Relaxed structures: amorphous SiO2/HfO2 with an oxide layer of 75% Sn and 25% Ta

Each slab has the added oxide between SiO2 below and HfO2 above. Learned potentials melted, quenched and relaxed it. DFT then relaxed only its middle, for up to 12 steps.

A slab (Hf24O113Si24Sn6Ta2), relaxed in r2SCAN:
169
Lattice="10.5 0 0 0 10.5 0 0 0 30" pbc="T T F"
O 3.287 2.171 5.53
O 3.533 9.895 5.475
O 1.272 0.677 5.564
O 3.229 7.18 5.824
O 9.991 2.781 5.918
O 2.45 4.68 6.041
Si 2.821 0.724 6.078
O 5.011 3.895 6.218
O 9.232 0.253 6.267
Si 0.002 1.269 6.324
O 7.404 2.807 6.374
Si 3.462 3.5 6.437
Si 3.416 8.642 6.505
Si 2.376 6.126 6.735
Si 8.826 3.444 6.845
O 8.62 5.064 6.944
O 0.836 6.633 6.897
Si 6.089 3.212 7.222
O 1.993 8.897 7.301
O 4.726 8.61 7.438
O 7.237 9.408 7.392
O 6.768 6.92 7.638
Si 8.752 9.887 7.566
O 3.221 0.674 7.684
O 9.786 8.64 7.739
Si 0.744 7.982 7.828
O 0.48 1.343 7.884
O 5.498 1.942 8.044
O 3.233 3.182 8.037
Si 7.53 5.58 8.06
Si 6.188 8.374 8.056
O 6.457 4.384 8.273
O 3.021 6.167 8.25
O 9.069 2.975 8.387
Si 3.953 1.817 8.586
O 8.807 0.345 8.885
Si 9.789 1.639 8.944
O 1.091 7.589 9.36
O 8.258 5.664 9.52
Si 2.496 6.827 9.661
O 6.098 8.458 9.669
O 3.818 1.528 10.124
O 3.582 7.896 10.172
O 10.433 1.983 10.386
O 2.192 5.752 10.818
Si 4.94 8.475 10.809
O 6.237 1.717 11.04
Si 7.881 5.191 11.017
Si 4.78 1.063 11.322
O 6.305 5.452 11.277
O 4.774 9.971 11.33
O 8.06 3.608 11.445
O 2.217 2.868 11.649
Si 0.644 2.476 11.752
O 8.824 6.119 11.975
Si 7.311 2.318 12.095
O 5.298 7.65 12.14
O 0.202 3.984 12.305
O 8.373 1.136 12.381
Hf 2.388 4.676 12.389
Si 5.564 6.114 12.557
O 4.251 1.577 12.754
O 4.174 5.344 12.817
O 0.406 1.309 12.861
Si 9.506 0.695 13.446
O 6.517 2.636 13.486
Sn 9.806 5.401 13.46
O 9.561 9.569 13.623
O 6.548 6.046 13.828
Si 5.07 2.127 14.035
O 1.32 5.415 14.127
O 10.272 7.208 14.612
O 4.284 3.386 14.697
O 8.865 4.369 14.769
O 9.159 1.355 14.875
Si 9.507 8.68 14.997
O 5.144 0.892 15.101
O 2.097 7.773 15.295
O 7.993 8.317 15.449
Si 1.138 6.419 15.487
O 5.138 8.32 15.548
Sn 6.605 6.928 15.568
O 10.189 9.549 16.219
O 4.909 5.999 16.369
Ta 3.636 7.661 16.396
Hf 4.017 4.131 16.5
O 2.488 5.816 16.548
Sn 9.753 0.988 16.712
Sn 9.333 4.276 16.668
O 0.097 5.844 16.65
Sn 4.271 0.894 16.841
O 2.795 2.386 16.768
O 7.546 5.82 16.944
O 3.228 9.577 16.949
O 8.176 2.621 17.031
O 0.195 2.722 17.103
O 5.284 2.692 17.308
O 5.877 0.379 18.247
O 0.662 0.6 18.324
O 8.488 0.424 18.377
O 3.43 7.541 18.394
Hf 6.951 2.302 18.507
O 3.494 4.407 18.536
O 6.084 7.674 18.489
Hf 1.798 2.453 18.593
O 8.901 4.752 18.593
O 0.906 7.778 18.597
O 3.239 0.792 18.694
O 8.52 7.768 18.697
O 0.99 4.267 18.823
Hf 1.906 9.505 18.772
O 6.404 4.259 18.902
Hf 1.922 5.986 18.852
Ta 7.271 6.009 18.904
Sn 7.183 9.347 18.906
Hf 9.729 0.732 20.094
Hf 4.653 4.138 20.128
Hf 4.582 7.669 20.098
Hf 9.916 7.765 20.129
Hf 4.542 0.66 20.181
O 0.395 2.345 20.242
O 5.631 2.303 20.233
Hf 9.937 4.198 20.179
O 8.348 2.438 20.329
O 5.706 6.021 20.294
O 0.423 9.56 20.314
O 0.432 6.035 20.388
O 5.666 9.432 20.352
O 3.074 2.575 20.48
O 3.128 6.058 20.532
O 3.093 9.395 20.453
O 8.341 6.009 20.579
O 8.355 9.551 20.58
O 4.212 0.743 22.193
O 9.464 0.733 22.207
O 4.213 4.24 22.194
O 9.466 4.234 22.21
O 4.214 7.742 22.19
O 9.465 7.737 22.21
O 1.685 0.737 22.389
O 6.938 0.746 22.4
O 1.688 4.24 22.392
O 6.939 4.243 22.398
O 1.685 7.74 22.387
O 6.941 7.744 22.399
Hf 2.805 2.489 22.675
Hf 8.056 2.493 22.694
Hf 2.804 5.992 22.674
Hf 8.056 5.992 22.695
Hf 2.804 9.489 22.672
Hf 8.056 9.495 22.693
Hf 0.223 0.735 23.787
Hf 5.464 0.745 23.782
Hf 0.225 4.236 23.789
Hf 5.466 4.244 23.782
Hf 0.224 7.737 23.789
Hf 5.466 7.744 23.779
O 4.173 5.997 24.148
O 4.173 9.494 24.146
O 1.375 2.486 24.206
O 4.174 2.496 24.15
O 6.616 2.496 24.216
O 9.433 2.486 24.163
O 1.371 5.991 24.206
O 6.613 5.994 24.211
O 9.428 5.985 24.167
O 1.372 9.484 24.207
O 6.613 9.496 24.212
O 9.428 9.493 24.166

A slab (Hf24O113Si24Sn6Ta2), relaxed in r2SCAN:
169
Lattice="10.5 0 0 0 10.5 0 0 0 29" pbc="T T F"
O 6.418 1.572 5.208
O 6.151 4.342 5.234
O 4.098 6.416 5.209
O 1.29 6.825 5.253
O 8.534 3.008 5.381
O 9.166 7.465 5.353
O 7.341 9.453 5.514
O 0.769 2.7 5.779
Si 6.956 3.012 5.777
O 10.021 4.987 5.843
Si 5.498 5.743 5.841
O 6.619 6.899 5.785
O 4.811 10.078 5.773
Si 2.75 7.057 5.948
Si 6.309 0.128 5.967
Si 10.364 6.546 5.983
Si 7.791 7.989 6.068
O 2.642 0.963 6.238
Si 9.867 3.431 6.188
O 2.774 8.665 6.179
Si 3.431 10.082 6.601
Si 2.055 2.389 6.736
O 3.116 3.634 6.756
O 5.06 5.32 7.347
O 2.64 6.227 7.342
O 6.863 2.955 7.41
O 6.517 0.387 7.552
O 10.346 6.828 7.594
Si 3.524 4.917 7.7
O 8.091 8.083 7.675
O 9.66 3.035 7.763
O 3.594 10.123 8.208
O 1.585 2.335 8.294
Si 6.589 1.735 8.437
Si 9.029 7.041 8.514
O 8.13 5.674 8.688
Si 0.217 2.846 8.987
O 3.439 4.452 9.201
O 7.755 1.357 9.518
O 5.338 1.985 9.463
O 1.254 10.058 9.479
Si 2.854 10.149 9.608
O 0.273 4.194 9.88
O 9.5 7.455 9.984
O 10.391 1.75 10.102
O 5.985 4.872 10.083
Si 7.465 5.496 10.227
O 3.09 1.119 10.305
Si 4.412 4.815 10.436
O 1.454 7.31 10.419
O 3.442 8.942 10.501
Si 7.978 0.223 10.647
Si 0.336 0.289 10.603
O 6.889 9.503 10.573
O 9.427 10.019 10.57
Si 4.42 1.95 10.805
O 3.904 6.259 10.897
O 8.415 4.446 11.042
O 7.271 6.884 11.118
Si 2.893 7.518 11.115
Si 0.045 7.234 11.209
O 4.189 3.476 11.34
Si 10.03 4.352 11.335
Si 6.742 8.32 11.693
O 10.445 5.787 11.914
O 1.1 0.297 12.036
O 7.941 0.888 12.14
O 4.642 1.106 12.196
O 5.27 8.133 12.234
O 0.053 3.292 12.435
O 10.244 8.201 12.462
O 2.574 7.613 12.668
Sn 2.825 0.633 12.892
O 7.53 8.981 13.026
Si 7.945 0.054 13.537
Sn 4.184 7.727 13.792
O 2.366 2.172 14.091
O 3.205 9.658 14.095
Sn 9.371 8.131 14.21
Sn 0.641 3.407 14.312
O 9.262 10.079 14.37
O 3.926 5.943 14.476
O 7.149 1.019 14.579
O 7.931 6.848 14.768
O 9.781 4.763 14.865
O 10.078 2.01 15.171
O 5.032 8.448 15.434
Sn 8.245 2.204 15.725
O 1.907 4.126 15.727
O 4.386 0.872 15.808
Sn 3.332 2.521 15.935
O 10.133 7.349 15.898
Ta 8.68 5.667 16.042
O 7.521 4.021 16.14
Ta 3.575 9.613 16.085
Hf 3.34 5.836 16.337
O 2.546 7.842 16.32
O 4.484 4.053 16.381
O 1.937 10.49 16.516
O 7.837 1.609 17.53
O 4.88 6.131 17.619
O 7.395 6.083 17.638
O 2.394 2.415 17.686
O 9.872 5.517 17.664
Hf 0.753 7.58 17.679
O 1.877 5.845 17.823
O 10.083 9.435 17.832
O 4.658 9.511 17.79
O 7.26 9.289 17.89
O 5.216 2.283 17.984
O 10.361 2.282 18.033
Hf 5.896 4.274 17.983
Hf 0.957 0.492 18.213
Hf 6.227 0.541 18.288
Hf 1.043 4.033 18.332
Hf 6.099 7.663 18.282
O 1.911 8.816 18.743
O 7.655 3.95 19.125
Hf 8.844 2.267 19.404
Hf 8.728 5.782 19.416
Hf 8.783 9.288 19.387
Hf 3.654 2.447 19.469
O 2.44 0.691 19.556
O 10.137 7.426 19.576
Hf 3.555 9.43 19.57
O 7.609 0.582 19.74
O 7.583 7.512 19.692
O 2.247 3.8 19.776
O 5.015 4.04 19.762
O 4.916 7.871 19.843
O 4.943 0.549 19.9
O 10.137 0.494 19.89
O 10.095 4.117 19.87
O 3.762 2.317 21.546
O 9.012 2.317 21.549
O 3.762 5.819 21.546
O 9.012 5.818 21.548
O 3.763 9.317 21.545
O 9.012 9.315 21.547
O 1.039 2.314 21.748
O 6.291 2.316 21.744
O 1.04 5.813 21.746
O 6.291 5.815 21.743
O 1.04 9.314 21.745
O 6.29 9.316 21.742
Hf 5.179 0.567 22.03
Hf 10.429 0.562 22.033
Hf 5.179 4.067 22.029
Hf 10.427 4.063 22.034
Hf 5.178 7.566 22.028
Hf 10.427 7.563 22.033
Hf 2.515 2.313 23.133
Hf 7.764 2.315 23.133
Hf 2.515 5.813 23.133
Hf 7.765 5.815 23.133
Hf 2.516 9.312 23.132
Hf 7.763 9.315 23.132
O 3.812 0.565 23.502
O 9.061 0.564 23.506
O 3.81 4.065 23.501
O 9.06 4.067 23.507
O 3.812 7.566 23.504
O 9.061 7.566 23.508
O 1.37 0.562 23.558
O 6.619 0.566 23.555
O 1.37 4.064 23.561
O 6.619 4.067 23.557
O 1.371 7.563 23.558
O 6.62 7.566 23.555

A slab (Hf24O113Si24Sn6Ta2), relaxed in r2SCAN:
169
Lattice="10.5 0 0 0 10.5 0 0 0 29" pbc="T T F"
O 5.259 4.156 5.142
O 2.559 4.74 5.072
O 4.433 6.752 5.086
O 10.474 4.151 5.409
Si 4.066 5.213 5.52
O 2.59 8.597 5.519
O 5.955 1.586 5.627
O 5.133 9.379 5.582
O 7.864 3.404 5.82
O 10.284 9.016 5.797
Si 4.122 8.143 5.925
Si 6.244 3.152 6.006
Si 1.242 4.993 6.024
O 0.971 6.608 6.055
O 7.634 10.082 6.083
Si 6.064 0.06 6.24
Si 1.165 8.214 6.226
Si 9.262 3.897 6.484
Si 8.955 9.348 6.722
O 3.843 5.244 7.119
O 9.126 5.378 7.126
O 8.441 7.936 7.296
O 4.256 7.725 7.523
O 5.896 3.523 7.552
O 1.379 4.453 7.575
O 5.434 0.229 7.74
O 9.848 2.943 7.698
O 1.408 8.662 7.759
O 6.817 6.023 7.9
O 9.446 10.3 7.936
Si 8.358 6.497 7.976
Si 3.867 6.323 8.313
Si 6.134 4.733 8.613
Si 0.545 3.571 8.673
O 2.483 6.63 9.025
Si 5.631 0.983 9.142
O 7.239 1.283 9.063
Si 1.95 8.156 9.216
Si 8.609 0.389 9.261
O 1.731 2.631 9.33
O 4.856 5.48 9.329
O 4.491 2.164 9.402
O 8.845 6.416 9.503
O 7.322 4.224 9.637
O 3.181 9.012 9.807
O 10.138 4.222 9.858
O 8.146 9.57 10.116
O 9.509 1.341 10.221
Si 3.048 2.249 10.236
Si 8.705 4.92 10.169
O 5.314 10.415 10.306
O 0.95 7.996 10.491
Si 3.884 9.971 10.907
O 2.924 0.792 10.959
O 3.176 3.367 11.401
O 1.747 5.601 11.429
O 8.493 5.172 11.74
Si 8.123 9.408 11.731
Si 1.191 7.077 11.822
Si 9.489 1.417 11.87
O 7.999 7.831 12.095
O 0.327 2.239 12.246
Si 2.817 4.688 12.243
O 4.237 9.197 12.308
O 9.363 10.322 12.279
O 4.172 5.581 12.424
O 8.172 2.229 12.457
O 6.822 10.036 12.464
Si 8.783 6.505 12.592
O 10.308 6.947 12.556
O 2.121 7.665 13.028
Sn 4.016 7.36 13.221
O 2.131 4.303 13.715
O 5.486 1.428 13.816
O 2.722 1.408 13.91
Sn 1.088 2.45 14.037
Sn 7.106 2.647 14.034
O 8.562 6.075 14.111
Ta 5.909 9.774 14.102
O 6.311 4.387 14.298
O 5.575 7.874 14.262
O 10.12 1.227 14.652
Si 4.068 1.342 14.772
O 9.74 9.068 14.881
O 7.316 9.978 15.204
O 4.346 10.274 15.158
O 3.933 5.901 15.329
Sn 9.277 7.243 15.513
O 7.882 2.072 15.732
Ta 9.203 0.137 15.836
O 0.902 3.388 15.803
O 4.113 2.456 15.906
Hf 2.128 5.137 15.908
Sn 5.852 5.444 15.896
O 0.602 6.521 15.996
O 7.426 6.745 16.272
O 10.474 0.588 17.279
O 5.968 3.9 17.334
O 9.325 8.465 17.288
O 8.129 0.407 17.536
O 2.507 3.886 17.542
O 2.455 6.342 17.702
O 5.449 6.335 17.728
O 2.471 1.254 17.833
Hf 7.46 2.373 17.812
Hf 0.796 2.478 17.782
O 2.378 8.822 17.803
O 5.725 1.254 17.864
O 9.363 3.117 17.939
O 5.845 8.812 17.88
Hf 4.108 2.431 17.979
O 9.388 6.175 18.122
Hf 0.64 7.576 18.106
Hf 7.565 7.673 18.177
Sn 4.07 7.809 18.232
Hf 9.382 0.023 19.17
Hf 5.841 5.037 19.328
Hf 2.422 5.068 19.344
O 0.456 9.186 19.341
Hf 2.313 10.345 19.298
Hf 5.928 10.347 19.314
O 0.752 3.898 19.362
O 4.17 3.904 19.448
O 7.473 3.875 19.398
Hf 9.352 4.695 19.368
O 7.786 9.192 19.504
O 4.099 9.28 19.623
O 0.572 1.251 19.712
O 7.358 6.463 19.75
O 4.091 1.235 19.771
O 7.639 1.28 19.755
O 0.848 6.489 19.768
O 4.071 6.474 19.801
O 2.356 0.072 21.418
O 5.854 0.072 21.418
O 9.357 0.072 21.418
O 2.354 5.323 21.416
O 5.856 5.323 21.416
O 9.357 5.323 21.415
O 2.356 2.597 21.61
O 5.856 2.598 21.612
O 9.353 2.598 21.61
O 2.354 7.849 21.608
O 5.855 7.849 21.611
O 9.355 7.848 21.61
Hf 0.604 1.483 21.9
Hf 4.105 1.483 21.901
Hf 7.604 1.483 21.901
Hf 0.604 6.733 21.898
Hf 4.104 6.734 21.898
Hf 7.604 6.734 21.899
Hf 2.356 4.069 22.999
Hf 5.856 4.069 23
Hf 9.355 4.07 22.999
Hf 2.355 9.319 23
Hf 5.856 9.319 23.001
Hf 9.356 9.319 23.001
O 0.606 0.114 23.375
O 4.105 0.113 23.376
O 7.605 0.112 23.375
O 0.604 2.922 23.422
O 4.105 2.922 23.425
O 7.604 2.921 23.428
O 0.604 5.364 23.373
O 4.104 5.363 23.373
O 7.607 5.363 23.372
O 0.605 8.171 23.424
O 4.104 8.171 23.425
O 7.605 8.171 23.427

A slab (Hf24O113Si24Sn6Ta2), relaxed in r2SCAN:
169
Lattice="10.5 0 0 0 10.5 0 0 0 29" pbc="T T F"
O 8.712 0.802 5.078
O 3.571 0.845 5.245
O 0.924 1.578 5.192
O 3.072 6.178 5.233
O 9.361 3.34 5.32
O 2.744 3.464 5.333
O 8.337 8.736 5.519
O 6.132 10.405 5.476
O 0.664 5.128 5.641
Si 9.87 1.815 5.657
O 8.807 6.131 5.729
O 4.128 8.732 5.703
Si 2.43 1.911 5.761
Si 7.721 10.218 5.821
Si 2.249 4.91 5.882
Si 4.583 10.281 6.003
Si 9.651 4.77 6.063
Si 3.612 7.319 6.29
Si 8.448 7.494 6.559
O 4.711 6.505 7.168
O 9.931 1.533 7.261
O 7.008 7.413 7.253
O 2.352 7.602 7.299
O 2.51 1.845 7.389
O 7.852 10.403 7.434
O 2.392 4.998 7.507
O 4.439 0.126 7.605
O 9.295 4.494 7.636
O 9.434 7.773 7.837
O 7.606 2.42 7.93
O 6.715 4.896 8.018
Si 6.062 6.389 8.028
Si 8.604 1.15 8.114
Si 2.115 6.365 8.338
Si 3.667 1.329 8.407
Si 7.96 3.932 8.388
O 4.771 2.489 8.783
O 0.73 6.534 9.128
Si 9.971 7.519 9.296
O 3.219 6.325 9.515
O 9.155 0.899 9.608
O 5.758 6.819 9.563
O 3.265 0.576 9.794
O 10.229 8.984 9.882
O 8.315 3.923 9.953
O 8.857 6.826 10.226
Si 4.309 3.134 10.309
Si 4.543 6.14 10.4
O 2.697 3.405 10.57
O 4.993 4.571 10.568
Si 9.597 10.248 10.659
O 5.409 9.902 11.1
Si 4.139 0.454 11.188
O 0.163 3.879 11.247
O 4.744 1.968 11.38
Si 9.054 3.974 11.368
O 8.181 9.952 11.417
O 0.374 0.105 11.613
Si 1.708 4.041 11.724
O 1.882 5.638 11.843
O 4.205 6.813 11.842
Si 8.441 6.887 11.791
O 1.962 8.279 11.785
O 7.029 7.72 11.921
Si 6.742 9.356 11.905
O 8.477 5.3 12.194
O 3.006 0.082 12.307
O 8.599 2.696 12.257
Si 2.658 6.936 12.396
Si 1.585 9.766 12.353
O 9.584 7.694 12.636
O 2.035 3.361 13.169
O 6.429 9.817 13.425
O 0.965 9.488 13.837
O 2.527 6.916 14.004
Sn 8.306 3.049 14.128
O 6.423 3.461 14.3
Ta 9.938 8.472 14.354
O 7.991 7.237 14.682
Sn 6.645 8.627 14.933
Sn 2.598 3.426 15.045
O 9.433 4.394 15.022
O 8.815 9.751 15.061
O 9.246 1.8 15.325
O 4.938 7.853 15.33
O 4.119 4.752 15.442
O 4.082 2.142 15.619
Sn 3.49 6.667 15.683
O 10.398 7.282 15.669
O 1.454 1.957 15.903
Ta 5.704 3.295 16.072
O 1.455 4.604 16.203
Hf 8.752 6.017 16.161
O 6.699 1.818 16.389
O 6.966 4.908 16.46
O 2.181 9.601 16.549
Sn 10.386 3.122 16.594
O 6.89 9.494 16.655
Hf 8.328 0.563 16.789
Sn 2.909 0.891 17.027
O 2.691 6.807 17.465
O 9.685 4.87 17.573
O 8.979 2.31 17.85
O 7.989 6.927 17.833
O 9.875 10.044 17.838
O 5.466 3.773 18.03
O 4.582 10.292 18.054
O 3.228 2.487 18.154
Hf 1.232 5.35 18.209
Hf 1.18 8.961 18.158
O 0.226 7.129 18.326
O 5.36 7.136 18.276
Hf 6.549 5.472 18.449
O 0.787 3.357 18.526
Hf 6.308 9.079 18.56
O 7.45 0.312 18.726
O 1.927 0.299 18.87
Hf 9.526 3.486 19.545
O 2.803 5.15 19.495
Hf 4.115 3.425 19.564
Hf 3.857 6.918 19.645
Hf 9.178 6.956 19.643
O 2.598 8.468 19.593
O 8.022 5.055 19.69
O 7.839 8.553 19.827
Hf 9.114 10.341 19.76
Hf 3.638 10.387 19.808
O 0.026 5.272 20.142
O 5.245 5.252 20.142
O 4.783 1.637 20.238
O 5.05 8.8 20.21
O 10.382 8.764 20.178
O 9.995 1.631 20.256
O 3.902 3.434 21.832
O 9.157 3.452 21.831
O 3.908 6.923 21.838
O 9.16 6.951 21.83
O 3.902 10.446 21.841
O 9.154 10.441 21.84
O 1.179 3.445 22.033
O 6.431 3.443 22.019
O 1.187 6.946 22.03
O 6.433 6.939 22.021
O 1.181 10.442 22.046
O 6.426 10.444 22.035
Hf 0.068 1.695 22.324
Hf 5.311 1.694 22.322
Hf 0.067 5.197 22.317
Hf 5.311 5.189 22.316
Hf 0.067 8.692 22.329
Hf 5.319 8.688 22.319
Hf 2.651 3.441 23.421
Hf 7.896 3.447 23.412
Hf 2.651 6.937 23.423
Hf 7.901 6.942 23.412
Hf 2.652 10.441 23.429
Hf 7.899 10.444 23.42
O 3.941 1.694 23.798
O 6.748 1.7 23.845
O 9.187 1.701 23.786
O 1.498 5.195 23.85
O 3.941 5.18 23.792
O 6.746 5.194 23.841
O 9.188 5.202 23.783
O 3.943 8.684 23.786
O 6.752 8.69 23.843
O 9.191 8.693 23.795
O 1.5 1.695 23.854
O 1.502 8.687 23.859

A slab (Hf24O113Si24Sn6Ta2), relaxed in r2SCAN:
169
Lattice="10.5 0 0 0 10.5 0 0 0 30" pbc="T T F"
O 4.519 5.859 5.479
O 6.736 7.377 5.618
O 4.384 8.617 5.58
O 4.951 3.143 5.813
O 5.227 0.574 6.015
O 8.844 5.83 5.956
Si 5.155 7.275 6.002
O 8.979 3.137 6.155
O 2.621 10.382 6.268
O 0.638 4.596 6.412
Si 4.517 4.554 6.47
Si 4.161 9.939 6.487
Si 8.043 7.101 6.553
O 9.036 8.365 6.615
O 8.569 0.456 6.661
O 1.422 2.11 6.723
Si 9.541 4.578 6.672
Si 5.426 1.963 6.83
Si 8.461 1.982 7.177
O 3.075 4.313 7.163
Si 1.598 0.597 7.303
Si 1.624 3.633 7.277
O 6.899 2.22 7.396
Si 9.264 9.726 7.451
O 0.322 10.137 7.496
O 5.689 4.797 7.577
O 5.017 7.252 7.628
O 7.51 6.721 8.05
O 4.37 9.854 8.127
O 4.508 1.939 8.184
O 9.303 4.631 8.305
Si 6.006 6.187 8.349
O 9.339 2.092 8.558
O 2.257 0.732 8.782
O 1.1 3.578 8.83
O 8.564 9.489 8.918
Si 3.866 0.668 8.968
Si 10.008 3.449 9.19
O 5.551 6.223 9.91
O 4.288 0.476 10.493
Si 8.888 9.244 10.537
O 9.794 3.972 10.663
O 10.409 9.638 10.904
O 4.421 8.354 11.13
O 8.054 2.306 11.34
Si 4.96 6.85 11.278
O 8.452 7.853 11.342
O 7.924 10.308 11.282
O 2.248 9.656 11.524
Si 3.837 9.814 11.555
Si 8.58 3.775 11.694
O 7.23 4.625 11.721
O 3.926 5.786 12.003
Si 8.461 1.012 12.175
Si 0.857 10.262 12.158
O 10.133 1.103 12.392
O 6.177 6.933 12.373
O 1.806 4.093 12.738
O 1.93 1.212 12.844
Si 7.706 7.534 12.789
O 9.542 3.869 13.044
O 4.433 10.385 12.959
Si 3.198 4.784 13.118
O 4.397 3.587 13.262
Sn 6.281 4.939 13.439
O 0.532 9.404 13.489
O 7.787 1.146 13.602
Sn 0.691 2.635 13.579
O 8.177 6.209 13.634
O 7.539 8.816 13.733
Sn 3.787 1.578 13.799
O 3.035 5.587 14.526
O 7.169 3.739 14.701
Sn 7.006 10.388 14.819
Sn 8.922 4.561 14.852
O 5.542 6.028 14.853
O 2.368 2.476 15.007
O 5.285 1.227 15.052
Si 0.437 9.279 15.104
O 10.027 2.772 15.258
O 0.045 7.762 15.484
O 9.736 10.313 15.612
Si 4.156 5.977 15.664
O 1.832 9.747 15.795
O 4.029 7.494 16.259
O 6.066 9.418 16.26
O 7.514 1.184 16.423
O 9.258 5.482 16.449
Si 2.184 2.615 16.664
Hf 9.505 1.357 16.845
O 4.131 5.002 16.919
Hf 5.491 1.233 17.123
O 1.202 1.358 17.116
O 1.364 3.919 17.074
O 3.737 2.449 17.216
Hf 10.286 7.003 17.304
O 3.908 10.415 17.295
Ta 4.765 8.673 17.504
Ta 1.927 9.97 17.807
O 0.539 8.854 17.861
O 1.341 6.291 18.366
O 9.193 0.27 18.596
O 6 2.618 18.599
O 9.434 2.826 18.571
O 8.898 7.798 18.616
O 3.087 8.494 18.583
O 6.154 10.476 18.649
Hf 4.383 4.097 18.663
O 6.024 7.907 18.702
O 6.127 5.2 18.836
O 9.452 5.355 18.914
Hf 0.735 4.262 19.033
Sn 7.769 9.368 19.224
O 2.545 3.38 19.284
Hf 7.793 4.269 19.267
O 1.536 0.411 19.448
O 3.934 5.689 19.883
Hf 2.367 7.045 20.202
O 4.171 0.464 20.338
Hf 9.376 1.553 20.269
Hf 5.787 6.686 20.349
Hf 5.881 1.365 20.394
Hf 2.642 1.734 20.437
Hf 9.534 6.773 20.423
O 0.84 5.538 20.649
O 7.728 0.333 20.679
O 0.576 2.69 20.749
O 7.81 2.854 20.727
O 7.721 5.592 20.724
O 4.481 2.944 20.788
O 0.643 8.106 20.781
O 7.686 8.111 20.814
O 4.229 7.939 20.882
O 2.478 1.691 22.476
O 5.971 1.689 22.477
O 9.465 1.689 22.478
O 2.475 6.947 22.451
O 5.968 6.942 22.455
O 9.467 6.944 22.452
O 2.477 9.474 22.649
O 9.475 9.472 22.65
O 2.475 4.218 22.661
O 5.97 4.215 22.671
O 9.471 4.215 22.666
O 5.98 9.472 22.652
Hf 0.726 8.357 22.929
Hf 4.227 8.355 22.931
Hf 7.725 8.354 22.933
Hf 0.723 3.103 22.959
Hf 4.222 3.1 22.963
Hf 7.72 3.101 22.964
Hf 2.474 5.695 24.04
Hf 5.971 5.695 24.047
Hf 9.472 5.695 24.042
Hf 2.478 0.433 24.053
Hf 5.978 0.433 24.056
Hf 9.475 0.433 24.055
O 0.725 1.728 24.428
O 4.224 1.727 24.438
O 7.72 1.729 24.439
O 0.722 6.987 24.401
O 4.22 6.987 24.408
O 7.72 6.988 24.41
O 0.725 4.548 24.476
O 4.219 4.545 24.483
O 7.723 4.548 24.482
O 0.727 9.785 24.467
O 4.229 9.783 24.467
O 7.729 9.784 24.473
